Relaxed structures: Fd-3m La2Hf2O7(110) on Pn-3m Cu2O(110)

1 cell of La2Hf2O7(110) on 3 of Cu2O(110), with [1-10] along [1-11]; the film is strained by −3.3% and −3.3% in the plane and +2.7% along its normal. The learned potential PET-MAD placed the film on the substrate, for up to three pairs of terminations. DFT then relaxed up to 6 Å on each side of the interface, with the rest of the substrate held and the rest of the film rigid, and the same atoms of each slab alone.

The interface (96 Cu, 20 Hf, 20 La and 118 O atoms), relaxed in r2SCAN+rVV10:
254
Lattice="4.2398 5.996 0 -8.4796 5.996 0 0 0 57.6" pbc="T T F"
Cu -2.422 3.002 7.162
Cu 1.818 3.002 7.162
Cu -2.422 8.998 7.162
O -4.191 3.002 7.815
O 0.049 3.002 7.815
O -6.235 6.001 7.844
O -1.995 6.001 7.844
O 2.245 6.001 7.844
O -4.191 8.998 7.815
Cu -0.877 1.411 7.973
Cu -5.115 4.595 7.977
Cu -0.875 4.595 7.977
Cu -5.117 7.407 7.973
Cu -0.877 7.407 7.973
Cu -5.115 10.591 7.977
Cu -7.337 6.001 9.291
Cu -3.097 6.001 9.291
Cu 1.143 6.001 9.291
Cu -3.316 2.997 9.478
Cu 0.923 2.997 9.478
Cu -3.316 8.993 9.478
Cu -1 1.518 10.834
Cu -5.236 4.486 10.829
Cu -0.996 4.486 10.829
O -8.429 6.001 10.791
O -4.189 6.001 10.791
O 0.05 6.001 10.791
Cu -5.24 7.514 10.834
Cu -1 7.514 10.834
Cu -5.236 10.482 10.829
O -2.087 3.004 10.858
O -6.327 9 10.858
O -2.087 9 10.858
Cu -3.18 2.998 12.313
Cu 1.06 2.998 12.313
Cu -7.42 5.996 12.313
Cu -3.18 5.996 12.313
Cu 1.06 5.996 12.313
Cu -3.18 8.994 12.313
Cu -1.06 1.499 13.812
O -4.24 2.998 13.812
O 0 2.998 13.812
Cu -5.3 4.497 13.812
Cu -1.06 4.497 13.812
Cu 3.18 4.497 13.812
O -6.36 5.996 13.812
O -2.12 5.996 13.812
O 2.12 5.996 13.812
Cu -5.3 7.495 13.812
Cu -1.06 7.495 13.812
O -4.24 8.994 13.812
Cu -3.18 2.998 15.311
Cu 1.06 2.998 15.311
Cu -7.42 5.996 15.311
Cu -3.18 5.996 15.311
Cu 1.06 5.996 15.311
Cu -3.18 8.994 15.311
O 0 0 16.81
Cu -1.06 1.499 16.81
O -2.12 2.998 16.81
O 2.12 2.998 16.81
Cu -5.3 4.497 16.81
Cu -1.06 4.497 16.81
Cu 3.18 4.497 16.81
O -4.24 5.996 16.81
O 0 5.996 16.81
Cu -5.3 7.495 16.81
Cu -1.06 7.495 16.81
O -2.12 8.994 16.81
Cu -3.18 2.998 18.309
Cu 1.06 2.998 18.309
Cu -7.42 5.996 18.309
Cu -3.18 5.996 18.309
Cu 1.06 5.996 18.309
Cu -3.18 8.994 18.309
Cu -1.06 1.499 19.808
O -4.24 2.998 19.808
O 0 2.998 19.808
Cu -5.3 4.497 19.808
Cu -1.06 4.497 19.808
Cu 3.18 4.497 19.808
O -6.36 5.996 19.808
O -2.12 5.996 19.808
O 2.12 5.996 19.808
Cu -5.3 7.495 19.808
Cu -1.06 7.495 19.808
O -4.24 8.994 19.808
Cu -3.18 2.998 21.307
Cu 1.06 2.998 21.307
Cu -7.42 5.996 21.307
Cu -3.18 5.996 21.307
Cu 1.06 5.996 21.307
Cu -3.18 8.994 21.307
O 0 0 22.806
Cu -1.06 1.499 22.806
O -2.12 2.998 22.806
O 2.12 2.998 22.806
Cu -5.3 4.497 22.806
Cu -1.06 4.497 22.806
Cu 3.18 4.497 22.806
O -4.24 5.996 22.806
O 0 5.996 22.806
Cu -5.3 7.495 22.806
Cu -1.06 7.495 22.806
O -2.12 8.994 22.806
Cu -3.18 2.998 24.305
Cu 1.06 2.998 24.305
Cu -7.42 5.996 24.305
Cu -3.18 5.996 24.305
Cu 1.06 5.996 24.305
Cu -3.18 8.994 24.305
Cu -1.091 4.579 25.705
O 2.245 5.93 25.696
Cu -1.029 7.6 25.721
Cu -5.23 10.38 25.684
Cu -1.058 1.512 25.785
O -0.066 3.057 25.754
Cu -5.276 4.535 25.847
O -2.123 6.103 25.767
Cu -5.265 7.386 25.817
O -4.171 8.871 25.837
O -4.149 3.071 25.852
O -6.442 5.966 25.874
Cu 0.937 6.045 26.984
Cu 1.091 2.788 27.148
Cu -7.659 5.933 27.283
Cu -3.017 9.123 27.289
Cu -2.958 6.113 27.424
Cu -3.198 2.994 27.46
O -0.473 6.012 28.197
Cu -5.366 10.203 28.241
Cu -1.411 1.469 28.539
Cu -1.097 7.715 28.524
O -6.196 8.562 28.508
Cu -1.37 4.427 28.628
Cu -4.784 7.381 28.577
Cu -4.655 4.698 28.731
O 3.861 5.844 28.691
O -1.796 9.394 28.679
O -2.376 2.99 29.132
O -3.56 6.153 29.224
Cu 0.719 5.607 29.476
Cu -2.35 10.465 30.082
O -0.291 1.81 30.532
O 1.812 5.086 30.771
La -6.565 8.54 30.841
Hf 3.762 5.8 30.859
Cu -2.731 5.923 30.877
O -6.906 5.98 31.198
O -4.319 9.79 31.24
La -1.726 3.061 31.785
O -4.777 7.31 32.267
O -1.982 5.492 32.522
O 0.548 3.391 32.68
O 0.753 8.023 32.651
O -1.747 9.673 32.66
La 0.69 5.773 32.796
O 3.179 6.255 32.759
Hf -3.553 8.795 32.835
Hf -5.728 5.651 32.851
O -6.951 6.302 34.229
O -4.597 9.669 34.243
O -4.5 5.218 34.4
O -2.687 7.809 34.414
Hf -2.518 5.758 34.605
La -0.29 8.73 34.578
La 1.407 2.811 34.743
Hf 3.775 5.747 34.666
O -2.261 3.8 34.999
O 1.85 5.268 35.033
O -0.579 6.209 34.983
O -0.579 1.61 35.304
Hf -1.533 2.791 36.631
O 0.258 3.788 36.641
Hf 0.613 5.792 36.64
O -3.18 6.203 36.599
O 0.937 7.791 36.608
O -5.804 8.04 36.58
La -3.596 8.727 36.601
O -1.424 9.467 36.581
O -3.967 11.208 36.593
La -5.71 5.744 36.652
O -0.638 1.775 38.226
O -2.361 3.764 38.225
O 1.846 5.283 38.226
O -0.604 6.25 38.228
La 1.679 2.769 38.568
Hf -2.557 5.766 38.569
Hf 3.8 5.767 38.568
La -0.44 8.764 38.569
O -4.512 5.286 38.913
O -6.965 6.25 38.912
O -2.757 7.77 38.913
O -4.481 9.759 38.91
La -1.499 2.767 40.519
O 0.656 3.493 40.519
O -1.895 5.294 40.518
Hf -5.739 5.767 40.518
La 0.62 5.766 40.518
O 3.139 6.236 40.519
O -5.4 7.776 40.521
O 0.584 8.041 40.519
Hf -3.62 8.766 40.517
O -1.839 9.754 40.517
O -4.514 5.283 42.125
O -6.964 6.25 42.127
O -2.758 7.771 42.124
O -4.481 9.76 42.124
La 1.68 2.768 42.468
Hf -2.56 5.767 42.466
Hf 3.802 5.766 42.468
La -0.441 8.765 42.467
O -0.637 1.774 42.812
O -2.362 3.763 42.809
O 1.847 5.286 42.812
O -0.605 6.25 42.81
Hf -1.5 2.77 44.416
O 0.281 3.758 44.415
La -5.739 5.766 44.417
Hf 0.62 5.767 44.416
O -3.221 6.236 44.418
O 0.96 7.776 44.42
O -5.776 8.041 44.418
La -3.619 8.762 44.417
O -1.464 9.489 44.417
O -4.015 11.29 44.417
O -0.615 1.76 45.98
O -2.348 3.776 45.986
O 1.863 5.27 45.988
O -0.61 6.233 45.986
La 1.547 2.858 46.266
Hf 3.774 5.785 46.322
La -0.389 8.732 46.444
Hf -2.534 5.749 46.456
O -4.529 5.255 46.7
O -2.73 7.798 46.701
O -6.966 6.313 46.765
O -4.545 9.739 46.765
O 3.108 6.263 48.237
O -1.752 5.199 48.297
Hf -5.82 5.716 48.265
O 0.68 7.973 48.305
Hf -3.594 8.862 48.263
O 0.885 3.325 48.385
La 0.553 5.761 48.446
O -1.788 9.723 48.429
La -1.522 2.843 48.467
O -4.794 7.351 48.823
O -7.018 6.184 49.832
O -4.435 9.834 49.832
Hf 3.646 5.88 50.064
La 1.853 2.656 50.272
O -0.539 1.887 50.464
O 1.774 5.152 50.452

The strained slab of Fd-3m La2Hf2O7(110) alone (20 Hf, 20 La and 70 O atoms), relaxed in r2SCAN+rVV10:
110
Lattice="4.2398 5.996 0 -8.4796 5.996 0 0 0 33.6" pbc="T T F"
O -0.505 1.873 6.847
O 1.807 5.14 6.852
La -6.593 8.633 7.036
Hf 3.678 5.865 7.236
O -6.986 6.178 7.462
O -4.411 9.819 7.462
O -4.768 7.34 8.47
La -1.47 2.8 8.855
O 0.91 3.322 8.93
La 0.615 5.742 8.866
O -1.791 9.732 8.893
O -1.717 5.183 8.999
Hf -5.806 5.722 9.046
O 0.703 7.967 8.966
Hf -3.587 8.857 9.046
O 3.145 6.243 9.063
O -6.951 6.338 10.528
O -4.552 9.732 10.527
O -4.509 5.258 10.602
O -2.718 7.789 10.601
Hf -2.501 5.737 10.806
La -0.375 8.731 10.826
Hf 3.797 5.78 11.017
La 1.56 2.863 11.08
O -0.627 1.759 11.335
O -2.35 3.776 11.319
O 1.873 5.295 11.333
O -0.603 6.247 11.319
Hf -1.525 2.788 12.91
O 0.283 3.767 12.917
La -5.643 5.739 12.893
Hf 0.604 5.798 12.911
O -3.188 6.222 12.889
O 0.971 7.778 12.918
O -5.75 8.033 12.891
La -3.552 8.698 12.893
O -1.415 9.465 12.861
O -3.968 11.271 12.876
O -0.623 1.774 14.507
O -2.346 3.764 14.506
O 1.861 5.282 14.507
O -0.589 6.25 14.509
La 1.694 2.768 14.849
Hf 3.814 5.767 14.848
Hf -2.543 5.766 14.85
La -0.425 8.764 14.85
O -4.497 5.286 15.194
O -6.95 6.249 15.192
O -2.742 7.77 15.194
O -4.467 9.759 15.191
La -1.485 2.766 16.799
O 0.671 3.492 16.8
O -1.88 5.293 16.799
Hf -5.725 5.766 16.799
La 0.635 5.765 16.799
O 3.154 6.235 16.8
O -5.385 7.775 16.802
O 0.599 8.041 16.8
Hf -3.605 8.766 16.798
O -1.824 9.754 16.797
O -4.499 5.282 18.406
O -6.949 6.25 18.408
O -2.743 7.77 18.405
O -4.466 9.76 18.405
La 1.695 2.768 18.749
Hf -2.545 5.767 18.747
Hf 3.817 5.766 18.749
La -0.426 8.764 18.748
O -0.622 1.774 19.093
O -2.347 3.763 19.09
O 1.862 5.286 19.093
O -0.591 6.249 19.091
Hf -1.485 2.77 20.697
O 0.296 3.757 20.696
La -5.725 5.765 20.698
Hf 0.635 5.766 20.697
O -3.206 6.235 20.699
O 0.975 7.775 20.701
O -5.761 8.041 20.699
La -3.604 8.762 20.698
O -1.449 9.488 20.698
O -4 11.289 20.698
O -0.6 1.76 22.261
O -2.333 3.776 22.267
O 1.878 5.269 22.269
O -0.596 6.232 22.267
La 1.562 2.857 22.547
Hf 3.789 5.785 22.603
Hf -2.519 5.748 22.737
La -0.374 8.731 22.725
O -4.514 5.255 22.98
O -6.951 6.313 23.045
O -2.715 7.797 22.982
O -4.53 9.739 23.046
Hf -5.806 5.716 24.546
O 3.123 6.263 24.518
Hf -3.579 8.862 24.544
O -1.737 5.199 24.577
O 0.694 7.973 24.586
La -1.507 2.842 24.748
O 0.9 3.325 24.666
La 0.568 5.761 24.727
O -1.774 9.723 24.71
O -4.779 7.351 25.104
O -7.004 6.184 26.113
O -4.421 9.834 26.113
Hf 3.66 5.879 26.345
La 1.868 2.655 26.552
O -0.524 1.887 26.745
O 1.788 5.152 26.733
